Relaxed structures: R-3m Ba3V2O8(0001) on P21/c SrBiO3(011)

2 cells of Ba3V2O8(0001) on 1 of SrBiO3(011), with [1-210] along [100]; the film is strained by +5.0% and +3.2% in the plane and −2.4% along its normal. The learned potential PET-MAD placed the film on the substrate, for up to three pairs of terminations. DFT then relaxed up to 6 Å on each side of the interface, with the rest of the substrate held and the rest of the film rigid, and the same atoms of each slab alone.

The interface (18 Ba, 20 Bi, 108 O, 20 Sr and 12 V atoms), relaxed in r2SCAN+rVV10:
178
Lattice="5.9366 0 0 0 10.4571 0 0 0 60.48" pbc="T T F"
Bi 2.872 5.612 7.843
O 4.181 4.187 8.549
O 3.545 7.275 8.849
Sr 3.034 1.825 8.882
O 0.677 2.35 9.076
O 1.294 9.561 9.082
O 4.265 10.219 9.077
O 1.332 5.378 9.228
Sr 5.91 7.576 9.33
Bi 5.843 3.9 10.105
Bi 2.956 9.067 10.114
Sr 5.903 0.493 10.834
O 4.305 2.64 10.851
O 5.212 5.641 11.037
O 1.847 7.745 11.352
O 4.66 8.673 11.362
O 2.425 0.219 11.46
Sr 2.804 5.452 11.608
O 1.183 3.47 11.74
Bi 3.003 2.057 12.606
Bi 5.913 7.309 12.662
O 4.83 0.921 13.367
Sr 3.046 9.216 13.589
O 3.585 4.031 13.688
O 1.25 5.849 13.872
O 4.075 6.943 13.94
Sr 0.078 3.624 14.092
O 0.617 8.961 14.102
O 1.718 1.33 14.384
Bi 0 0.29 15.077
Bi 2.968 5.519 15.077
O 4.218 9.708 15.77
O 5.32 2.077 16.052
Sr 5.859 7.413 16.062
O 1.862 4.094 16.214
O 4.687 5.188 16.282
O 2.352 7.007 16.466
Sr 2.891 1.822 16.565
O 1.107 10.117 16.787
Bi 0 3.728 17.558
Bi 2.968 8.956 17.558
O 4.83 7.796 18.33
Sr 3.046 5.633 18.552
O 3.585 0.449 18.651
O 1.25 2.267 18.835
O 4.075 3.361 18.903
Sr 0.078 0.042 19.054
O 0.617 5.378 19.065
O 1.718 8.204 19.347
Bi 2.968 1.936 20.04
Bi 0 7.165 20.04
O 4.218 6.125 20.733
Sr 5.859 3.831 21.025
O 5.32 8.952 21.015
O 1.862 0.512 21.177
O 4.687 1.606 21.245
O 2.352 3.424 21.428
Sr 2.891 8.697 21.528
O 1.107 6.534 21.75
Bi 0 0.145 22.521
Bi 2.968 5.374 22.521
O 4.83 4.213 23.292
Sr 3.046 2.051 23.514
O 3.585 7.323 23.614
O 1.25 9.142 23.798
O 4.075 10.235 23.865
O 0.617 1.796 24.028
Sr 0.078 6.916 24.017
O 1.718 4.622 24.309
Bi 0 3.583 25.002
Bi 2.968 8.811 25.002
O 4.218 2.543 25.695
Sr 5.859 0.248 25.988
O 5.32 5.369 25.977
O 1.862 7.387 26.14
O 4.687 8.48 26.207
O 2.352 10.299 26.391
Sr 2.891 5.114 26.49
O 1.107 2.952 26.712
Bi 2.962 1.804 27.44
Bi 5.936 7.003 27.502
O 4.873 0.802 28.283
O 3.622 3.771 28.61
O 1.314 5.477 28.599
Sr 3.02 8.918 28.601
Sr 0.086 3.31 28.911
O 0.566 8.69 28.898
O 4.088 6.703 28.974
O 1.713 1.08 29.188
Bi 0.039 0.028 29.898
Bi 2.915 5.219 29.967
O 4.303 9.611 30.696
O 1.839 3.597 30.99
Sr 5.741 7.38 31.044
O 5.39 1.858 31.167
O 4.707 4.986 31.241
O 2.085 6.497 31.315
Sr 2.95 1.192 31.36
O 1.213 9.837 31.447
Bi 0.067 3.583 32.287
Ba 3.031 5.645 33.551
Ba 5.907 10.333 33.564
O 4.809 7.781 33.771
O 3.18 0.326 34.008
O 4.074 2.943 33.951
O 1.322 2.331 34.195
O 0.231 5.41 34.326
O 1.534 7.862 34.461
V 2.922 1.881 34.669
V 0.072 7.061 34.781
O 5.884 0.063 36.124
O 3.011 5.251 36.115
Ba 3.206 8.896 36.219
Ba 5.768 3.524 36.258
O 3.131 1.861 36.352
O 5.528 7.244 36.402
V 0.011 0.088 37.81
V 2.976 5.321 37.797
O 0.013 1.721 38.346
O 2.982 6.95 38.346
O 1.541 4.539 38.353
O 4.409 4.53 38.352
O 1.44 9.758 38.352
O 4.509 9.767 38.353
Ba 2.977 1.82 38.947
Ba 0.009 7.048 38.947
Ba 0.009 3.603 40.472
Ba 2.978 8.832 40.472
O 1.443 0.89 41.066
O 4.513 0.887 41.065
O 2.977 3.7 41.074
O 1.545 6.116 41.065
O 4.412 6.119 41.066
O 0.009 8.929 41.074
V 0.01 0.102 41.625
V 2.978 5.331 41.625
O 0.008 3.554 43.022
O 2.976 8.782 43.022
Ba 2.977 1.84 43.17
Ba 0.009 7.069 43.17
O 0.01 0.129 43.322
O 2.978 5.358 43.322
V 0.009 3.577 44.719
V 2.977 8.805 44.719
O 1.44 2.787 45.277
O 4.509 2.796 45.278
O 0.013 5.207 45.271
O 1.541 8.024 45.278
O 4.409 8.015 45.277
O 2.982 10.435 45.271
Ba 0.009 0.077 45.873
Ba 2.977 5.305 45.873
Ba 2.978 1.861 47.398
Ba 0.009 7.089 47.398
O 0.009 1.958 47.999
O 1.443 4.376 47.991
O 4.513 4.373 47.99
O 2.977 7.186 47.999
O 1.545 9.602 47.99
O 4.412 9.604 47.991
V 0.011 3.588 48.527
V 2.979 8.817 48.527
O 3.01 1.68 49.915
O 0.041 6.908 49.915
Ba 5.901 0.144 50.167
O 0.037 3.58 50.226
Ba 2.933 5.372 50.167
O 3.005 8.809 50.226
V 2.963 1.813 51.611
V 5.931 7.042 51.611
O 3.27 3.436 52.085
O 0.301 8.664 52.085
O 4.17 0.773 52.239
O 1.417 1.324 52.166
O 1.202 6.002 52.239
O 4.385 6.553 52.166
Ba 5.929 3.584 52.646
Ba 2.96 8.812 52.646

The strained slab of R-3m Ba3V2O8(0001) alone (18 Ba, 48 O and 12 V atoms), relaxed in r2SCAN+rVV10:
78
Lattice="5.9366 0 0 0 10.4571 0 0 0 32" pbc="T T F"
Ba 2.914 5.442 6.531
Ba 0.058 10.433 6.532
O 4.018 3.002 6.83
O 4.502 7.691 6.846
O 3.304 0.264 6.994
O 1.326 2.234 7.12
O 0.251 5.449 7.115
O 1.338 8.014 7.059
V 2.951 1.862 7.532
V 5.928 7.08 7.577
O 5.906 0.041 8.944
O 3.031 5.328 8.938
Ba 5.731 3.503 8.991
Ba 3.136 8.791 9.025
O 3.197 1.952 9.22
O 5.716 7.236 9.255
V 0.008 0.08 10.643
V 2.974 5.313 10.641
O 0.011 1.713 11.173
O 1.539 4.53 11.18
O 4.407 4.521 11.178
O 2.98 6.941 11.173
O 1.438 9.75 11.178
O 4.507 9.759 11.18
Ba 2.975 1.811 11.774
Ba 0.007 7.04 11.774
Ba 0.007 3.595 13.299
Ba 2.976 8.824 13.299
O 1.441 0.882 13.893
O 4.511 0.879 13.891
O 2.975 3.692 13.901
O 1.543 6.107 13.891
O 4.41 6.11 13.893
O 0.007 8.92 13.901
V 0.008 0.094 14.452
V 2.976 5.322 14.452
O 0.006 3.545 15.848
O 2.974 8.774 15.848
Ba 2.975 1.832 15.997
Ba 0.007 7.06 15.997
O 0.008 0.12 16.149
O 2.976 5.349 16.149
V 0.007 3.568 17.546
V 2.975 8.797 17.546
O 1.438 2.778 18.104
O 4.507 2.787 18.105
O 0.011 5.198 18.098
O 1.539 8.016 18.105
O 4.407 8.007 18.104
O 2.98 10.427 18.098
Ba 0.007 0.068 18.699
Ba 2.975 5.297 18.699
Ba 2.976 1.852 20.224
Ba 0.007 7.081 20.224
O 0.007 1.949 20.826
O 1.441 4.367 20.818
O 4.511 4.364 20.817
O 2.975 7.178 20.826
O 1.543 9.593 20.817
O 4.41 9.596 20.818
V 0.009 3.58 21.354
V 2.977 8.808 21.354
O 3.008 1.671 22.742
O 0.039 6.9 22.742
Ba 5.899 0.135 22.993
Ba 2.931 5.364 22.993
O 0.035 3.571 23.053
O 3.003 8.8 23.053
V 2.961 1.805 24.438
V 5.929 7.033 24.438
O 3.268 3.427 24.912
O 0.299 8.656 24.912
O 1.415 1.316 24.993
O 4.383 6.544 24.993
O 4.168 0.765 25.066
O 1.2 5.993 25.066
Ba 5.927 3.575 25.473
Ba 2.958 8.804 25.473
